Relaxed structures: P-6m2 NbN(10-12) on Fm-3m NiO(100)

1 cell of NbN(10-12) on 1 of NiO(100), with [1-210] along [011]; the film is strained by +0.1% and −0.4% in the plane and +0.1% along its normal. The learned potential PET-MAD placed the film on the substrate, for up to three pairs of terminations. DFT then relaxed up to 6 Å on each side of the interface, with the rest of the substrate held and the rest of the film rigid, and the same atoms of each slab alone.

The strained slab of P-6m2 NbN(10-12) alone (10 N and 10 Nb atoms), relaxed in r2SCAN+rVV10:
20
Lattice="2.9364 0 0 0 5.8625 0 0 0 25.6" pbc="T T F"
Nb 1.47 4.275 6.862
N 0.002 2.841 7.695
Nb 0.002 0.673 7.965
N 1.47 5.066 8.828
Nb 1.47 2.882 9.281
N 0.002 1.422 10.099
Nb 0.002 5.129 10.511
N 1.47 3.681 11.353
Nb 1.47 1.482 11.778
N 0.003 0.041 12.607
Nb 0.001 3.715 13.025
N 1.471 2.277 13.832
Nb 1.47 0.069 14.289
N 0.003 4.503 15.144
Nb 0.002 2.327 15.503
N 1.471 0.873 16.273
Nb 1.472 4.496 16.9
N 2.936 3.077 17.505
Nb 0 0.992 17.995
N 1.468 5.837 18.729

The interface (10 N, 10 Nb, 18 Ni and 18 O atoms), relaxed in r2SCAN+rVV10:
56
Lattice="2.9364 0 0 0 5.8625 0 0 0 44.8" pbc="T T F"
O 1.466 1.442 7.181
Ni 2.934 2.907 7.195
O 1.465 4.373 7.18
Ni 2.934 5.839 7.192
Ni 1.465 1.441 9.291
O 2.933 2.906 9.312
Ni 1.466 4.372 9.291
O 2.934 5.838 9.309
O 1.467 1.441 11.412
Ni 2.935 2.906 11.395
O 1.467 4.372 11.413
Ni 2.935 5.838 11.394
Ni 1.468 1.44 13.504
O 0 2.906 13.504
Ni 1.468 4.371 13.504
O 0 5.837 13.504
O 1.468 1.445 15.578
Ni 0 2.911 15.578
O 1.468 4.376 15.578
Ni 0 5.842 15.578
Ni 1.468 1.45 17.653
O 0 2.916 17.653
Ni 1.468 4.382 17.653
O 0 5.847 17.653
Ni 0.066 0.001 19.725
O 1.536 1.47 19.739
Ni 0.066 2.923 19.746
O 1.531 4.384 19.724
O 0.136 0.032 21.766
Ni 1.599 1.478 21.833
Ni 1.61 4.403 21.785
O 0.134 2.912 21.878
O 1.721 4.475 23.755
Ni 0.169 5.84 23.877
O 1.605 1.368 24.017
Ni 0.332 3.094 24.029
N 1.008 3.099 25.932
Nb 1.169 1.112 26.08
N 2.587 5.653 27.102
Nb 2.542 3.419 27.346
N 1.102 1.98 28.276
Nb 1.107 5.681 28.664
N 2.574 4.224 29.501
Nb 2.573 2.054 29.91
N 1.109 0.603 30.754
Nb 1.108 4.281 31.164
N 2.578 2.834 32
Nb 2.578 0.653 32.416
N 1.11 5.066 33.237
Nb 1.109 2.863 33.687
N 2.579 1.439 34.523
Nb 2.578 5.098 34.914
N 1.109 3.644 35.732
Nb 1.111 1.445 36.26
N 2.577 0.033 36.91
Nb 2.579 3.917 37.372

The strained slab of P-6m2 NbN(10-12) alone (10 N and 10 Nb atoms), relaxed in r2SCAN+rVV10:
20
Lattice="2.9364 0 0 0 5.8625 0 0 0 25.6" pbc="T T F"
N 1.468 3.031 7.046
Nb 1.468 1.177 7.367
N 0 5.664 8.302
Nb 0 3.475 8.496
N 1.468 2.002 9.424
Nb 1.468 5.683 9.858
N 0 4.226 10.674
Nb 0 2.065 11.078
N 1.468 0.612 11.931
Nb 1.468 4.283 12.339
N 0.001 2.836 13.175
Nb 0.001 0.656 13.591
N 1.47 5.069 14.412
Nb 1.469 2.865 14.863
N 0.002 1.441 15.698
Nb 0.001 5.1 16.09
N 1.469 3.646 16.907
Nb 1.47 1.447 17.435
N 0 0.036 18.085
Nb 0.002 3.919 18.547
